Relaxed crystal structures

GaAlN2 (I-42d), relaxed in r2SCAN:
{"group": "I-42d", "cell": {"a": 4.432, "c": 8.871}, "sites": [["Ga", "4a", 0, 0, 0], ["Al", "4b", 0, 0, 0.5], ["N", "8d", 0.2626, 0.25, 0.125]]}

GaAl2N3 (Pnnm), relaxed in r2SCAN:
{"group": "Pnnm", "cell": {"a": 5.097, "b": 16.305, "c": 3.136}, "sites": [["Al", "4g", 0.8233, 0.0591, 0], ["Ga", "4g", 0.3265, 0.1114, 0.5], ["Al", "4g", 0.8245, 0.2227, 0.5], ["N", "4g", 0.1995, 0.0562, 0], ["N", "4g", 0.7105, 0.1119, 0.5], ["N", "4g", 0.1991, 0.2253, 0.5]]}

GaAl2N3 (Pnnm), relaxed in HSEsol:
{"group": "Pnnm", "cell": {"a": 5.06, "b": 16.217, "c": 3.121}, "sites": [["Al", "4g", 0.8226, 0.059, 0], ["Ga", "4g", 0.3257, 0.1114, 0.5], ["Al", "4g", 0.824, 0.2227, 0.5], ["N", "4g", 0.1999, 0.0563, 0], ["N", "4g", 0.7095, 0.1119, 0.5], ["N", "4g", 0.1994, 0.2251, 0.5]]}

AlN (Pnnm), relaxed in r2SCAN:
{"group": "Pnnm", "cell": {"a": 5.023, "b": 16.157, "c": 3.11}, "sites": [["Al", "4g", 0.8179, 0.0583, 0], ["Al", "4g", 0.3203, 0.1111, 0.5], ["Al", "4g", 0.8199, 0.2228, 0.5], ["N", "4g", 0.2011, 0.0581, 0], ["N", "4g", 0.6979, 0.1116, 0.5], ["N", "4g", 0.1995, 0.2225, 0.5]]}

BeAl2GeN4 (Pmn21), relaxed in r2SCAN:
{"group": "Pmn2_1", "cell": {"a": 6.079, "b": 5.271, "c": 4.913}, "sites": [["Al", "4b", 0.25, 0.3307, 0], ["Be", "2a", 0.5, 0.8345, 0.0042], ["Ge", "2a", 0, 0.8396, 0.0024], ["N", "4b", 0.245, 0.3277, 0.3854], ["N", "2a", 0.5, 0.8338, 0.3663], ["N", "2a", 0, 0.845, 0.3827]]}

AlN (Pbam), relaxed in r2SCAN:
{"group": "Pbam", "cell": {"a": 5.01, "b": 21.541, "c": 3.109}, "sites": [["Al", "4g", 0.8177, 0.0437, 0], ["Al", "4h", 0.3201, 0.0834, 0.5], ["Al", "4h", 0.8201, 0.1672, 0.5], ["Al", "4g", 0.3193, 0.2083, 0], ["N", "4g", 0.2016, 0.0436, 0], ["N", "4h", 0.6984, 0.0838, 0.5], ["N", "4h", 0.2, 0.167, 0.5], ["N", "4g", 0.6999, 0.2084, 0]]}

AlN (Pbam), relaxed in r2SCAN:
{"group": "Pbam", "cell": {"a": 4.999, "b": 32.305, "c": 3.109}, "sites": [["Al", "4g", 0.8175, 0.0292, 0], ["Al", "4h", 0.32, 0.0557, 0.5], ["Al", "4h", 0.82, 0.1115, 0.5], ["Al", "4g", 0.3192, 0.139, 0], ["Al", "4g", 0.8195, 0.1946, 0], ["Al", "4h", 0.3194, 0.2222, 0.5], ["N", "4g", 0.202, 0.029, 0], ["N", "4h", 0.6988, 0.056, 0.5], ["N", "4h", 0.2003, 0.1114, 0.5], ["N", "4g", 0.7003, 0.1391, 0], ["N", "4g", 0.2003, 0.1946, 0], ["N", "4h", 0.7003, 0.2222, 0.5]]}
